Relaxed point defects in MgSbF5 (P21/c)

Each is one defect in a periodic cell, named by the atoms that it adds and removes. Nearby atoms may have rearranged, and its site needn't be the most stable one. Unless it was free, the lattice is the bulk crystal's, which may come from another functional.

Sn in place of one Mg atom (F60Mg11Sb12Sn, charge +2), loosely relaxed in r2SCAN:
84
Lattice="-7.0942 0 -6.8084 0 -9.9672 0 -9.6293 0 7.0354" pbc="T T T"
Mg -8.038 -4.745 -5.523
F -6.682 -0.48 -5.528
Sn -8.265 -9.677 -4.694
F -9.608 -5.543 -4.651
Sb -5.209 -7.088 -4.591
F -6.75 -5.805 -4.464
F -7.604 -3.28 -4.112
F -4.198 -8.971 -3.673
F -7.103 -8.474 -3.677
F -9.84 -9.018 -3.622
F -8.553 -1.02 -3.196
F -11.281 -1.513 -2.861
F -5.775 -1.534 -2.929
F -10.652 -6.729 -2.578
F -4.988 -6.687 -2.648
F -5.863 -4.203 -2.281
F -11.416 -4.15 -2.241
Sb -7.317 -2.889 -2.162
F -3.114 -4.354 -2.107
Sb -12.888 -2.774 -2.122
Mg -4.496 -0.265 -2.104
F -8.608 -4.509 -2.015
Mg -10.134 -0.279 -1.891
Sb -1.792 -7.693 -1.321
F -5.937 -9.263 -1.202
Mg -10.205 -5.27 -1.16
Mg -4.596 -5.265 -1.232
F -11.588 -9.272 -1.098
F -8.742 -9.172 -1.077
F -3.13 -9.167 -1.12
Sb -12.978 -7.729 -0.971
Sb -7.338 -7.71 -1.039
F -14.377 -9.159 -0.829
F -4.083 -1.752 -0.697
F -9.63 -1.734 -0.617
F -15.213 -1.756 -0.519
F -3.399 -6.54 -0.379
F -9.009 -6.567 -0.256
F -0.627 -6.017 -0.266
F -14.596 -6.493 -0.112
F -11.752 -6.023 -0.074
F -6.135 -5.997 -0.096
F -4.976 -3.922 0.329
F -10.494 -3.971 0.38
F -2.177 -3.461 0.431
F -16.038 -3.995 0.483
F -7.72 -3.424 0.489
F -13.297 -3.51 0.612
F -1.526 -8.182 0.82
F -7.121 -8.226 0.876
F -12.718 -8.202 0.975
F -2.32 -0.801 0.953
Sb -3.879 -2.338 1.193
F -13.426 -0.904 1.201
F -7.939 -0.776 1.186
Sb -14.806 -2.354 1.335
Sb -9.349 -2.187 1.327
Mg -6.596 -4.715 1.395
F -5.183 -0.716 1.398
Mg -11.97 -4.74 1.469
F -10.714 -0.617 1.459
F -8.07 -5.655 2.246
Mg -12.264 -9.747 2.329
Mg -6.662 -9.718 2.266
Sb -3.935 -7.063 2.294
F -13.557 -5.572 2.307
Sb -9.393 -7.244 2.422
F -5.317 -5.687 2.513
F -10.833 -5.849 2.574
F -6.064 -3.213 2.749
F -11.632 -3.257 2.839
F -5.464 -8.379 3.085
F -11.071 -8.478 3.287
F -8.2 -8.932 3.351
F -12.616 -1.083 3.843
F -6.976 -1.026 3.818
F -9.775 -1.479 4.023
F -9.125 -6.746 4.353
F -9.929 -4.151 4.661
F -7.151 -4.38 4.838
Sb -11.377 -2.759 4.772
Mg -8.528 -0.237 4.887
Mg -8.689 -5.249 5.699
F -10.021 -9.215 5.781

Sn in place of one Mg atom (F60Mg11Sb12Sn), loosely relaxed in r2SCAN:
84
Lattice="-7.0942 0 -6.8084 0 -9.9672 0 -9.6293 0 7.0354" pbc="T T T"
F -6.982 -1.459 -6.032
Mg -8.045 -4.701 -5.54
Sn -7.879 -9.795 -4.682
F -9.499 -5.642 -4.624
Sb -5.264 -7.045 -4.505
F -6.623 -5.584 -4.542
F -7.629 -3.294 -4.066
F -4.197 -8.926 -3.602
F -9.724 -8.939 -3.493
F -6.888 -7.848 -3.457
F -5.85 -1.42 -2.996
F -8.731 -1.252 -3.047
F -11.37 -1.429 -2.894
F -4.841 -6.55 -2.625
F -10.651 -6.709 -2.544
F -5.829 -4.099 -2.295
F -11.374 -4.117 -2.234
F -3.082 -4.321 -2.064
Sb -12.891 -2.769 -2.116
Sb -7.356 -2.813 -2.149
Mg -4.511 -0.254 -2.096
F -8.617 -4.459 -1.952
Mg -10.104 -0.26 -1.964
F -5.95 -9.251 -1.198
Sb -1.852 -7.662 -1.237
Mg -10.215 -5.266 -1.154
Mg -4.613 -5.164 -1.189
F -11.523 -9.259 -1.07
F -3.194 -9.154 -1.093
F -8.692 -9.242 -1.016
Sb -12.96 -7.729 -0.982
Sb -7.359 -7.722 -1.005
F -14.333 -9.194 -0.837
F -4.101 -1.732 -0.711
F -14.932 -1.866 -0.648
F -9.677 -1.749 -0.576
F -3.438 -6.47 -0.338
F -0.659 -5.937 -0.313
F -9.107 -6.59 -0.225
F -14.611 -6.537 -0.226
F -11.801 -5.979 -0.101
F -6.172 -5.927 -0.131
F -4.973 -3.894 0.342
F -16.041 -3.983 0.379
F -10.434 -4.014 0.419
F -13.118 -3.427 0.497
F -2.183 -3.421 0.455
F -7.717 -3.389 0.579
F -1.633 -8.057 0.7
F -7.082 -8.222 0.933
F -12.686 -8.192 0.953
F -2.521 -0.674 1.08
Sb -3.851 -2.207 1.231
F -8.054 -0.711 1.237
Sb -14.845 -2.429 1.298
F -13.724 -0.724 1.331
F -5.299 -0.723 1.338
Mg -6.53 -4.719 1.422
Sb -9.383 -2.21 1.355
Mg -11.987 -4.714 1.461
F -10.878 -0.731 1.461
F -8.037 -5.666 2.234
Mg -12.335 -9.724 2.326
Mg -6.692 -9.712 2.289
Sb -3.816 -7.204 2.343
F -13.581 -5.446 2.264
Sb -9.401 -7.265 2.403
F -10.836 -5.855 2.53
F -5.239 -5.783 2.455
F -6.068 -3.257 2.763
F -11.627 -3.246 2.867
F -5.415 -8.472 3.124
F -11.038 -8.505 3.178
F -8.19 -8.909 3.4
F -7.024 -1.049 3.782
F -12.636 -1.08 3.859
F -9.781 -1.449 4.045
F -9.151 -6.716 4.319
F -9.914 -4.11 4.627
F -7.134 -4.407 4.836
Sb -11.373 -2.729 4.794
Mg -8.519 -0.252 4.928
Mg -8.696 -5.26 5.651
F -9.999 -9.188 5.782

Sn in place of one Mg atom (F60Mg11Sb12Sn, charge +1, atomic moments summing to 0.9 μB), loosely relaxed in r2SCAN:
84
Lattice="-7.0942 0 -6.8084 0 -9.9672 0 -9.6293 0 7.0354" pbc="T T T"
F -6.45 -0.623 -5.65
Mg -8.035 -4.726 -5.518
Sn -8.128 -9.75 -4.676
Sb -5.242 -7.099 -4.573
F -9.558 -5.6 -4.635
F -6.716 -5.744 -4.476
F -7.609 -3.256 -4.108
F -4.196 -8.978 -3.688
F -9.834 -9.012 -3.553
F -6.983 -8.304 -3.646
F -8.663 -1.142 -3.069
F -5.819 -1.474 -2.97
F -11.336 -1.505 -2.852
F -10.653 -6.725 -2.56
F -4.983 -6.677 -2.639
F -5.859 -4.173 -2.314
F -11.423 -4.153 -2.227
Sb -7.331 -2.844 -2.155
F -3.122 -4.354 -2.115
Sb -12.907 -2.783 -2.115
Mg -4.509 -0.258 -2.118
F -8.633 -4.469 -2.016
Mg -10.135 -0.283 -1.916
Sb -1.817 -7.685 -1.254
F -5.95 -9.277 -1.199
Mg -10.206 -5.268 -1.158
Mg -4.622 -5.237 -1.231
F -11.575 -9.269 -1.086
F -3.171 -9.161 -1.133
F -8.745 -9.196 -1.032
Sb -12.975 -7.73 -0.975
Sb -7.353 -7.728 -1.035
F -14.364 -9.176 -0.833
F -4.139 -1.762 -0.731
F -15.113 -1.821 -0.578
F -9.663 -1.747 -0.588
F -3.429 -6.514 -0.377
F -9.029 -6.57 -0.261
F -0.631 -5.979 -0.271
F -14.6 -6.5 -0.149
F -11.754 -6.03 -0.077
F -6.163 -5.986 -0.118
F -4.981 -3.928 0.316
F -10.472 -3.998 0.401
F -2.202 -3.489 0.426
F -16.071 -3.954 0.46
F -13.24 -3.535 0.545
F -7.731 -3.435 0.524
F -1.593 -8.133 0.741
F -7.113 -8.232 0.888
F -2.359 -0.859 0.897
F -12.708 -8.208 0.963
Sb -3.857 -2.286 1.179
F -13.345 -0.927 1.166
F -7.928 -0.797 1.188
Sb -14.763 -2.343 1.322
Sb -9.341 -2.205 1.334
Mg -6.562 -4.723 1.4
F -5.173 -0.668 1.387
Mg -11.983 -4.749 1.466
F -10.681 -0.61 1.494
F -8.05 -5.658 2.239
Mg -12.251 -9.738 2.319
Mg -6.666 -9.717 2.27
Sb -3.887 -7.134 2.316
F -13.554 -5.566 2.313
Sb -9.392 -7.249 2.42
F -5.277 -5.726 2.487
F -10.824 -5.841 2.566
F -11.636 -3.256 2.841
F -6.08 -3.237 2.753
F -5.469 -8.397 3.11
F -11.055 -8.469 3.241
F -8.206 -8.938 3.361
F -12.625 -1.085 3.834
F -6.997 -1.033 3.801
F -9.781 -1.487 4.043
F -9.119 -6.733 4.345
F -9.939 -4.144 4.652
F -7.161 -4.407 4.826
Sb -11.393 -2.759 4.78
Mg -8.529 -0.251 4.904
Mg -8.698 -5.239 5.702
F -10.022 -9.224 5.771
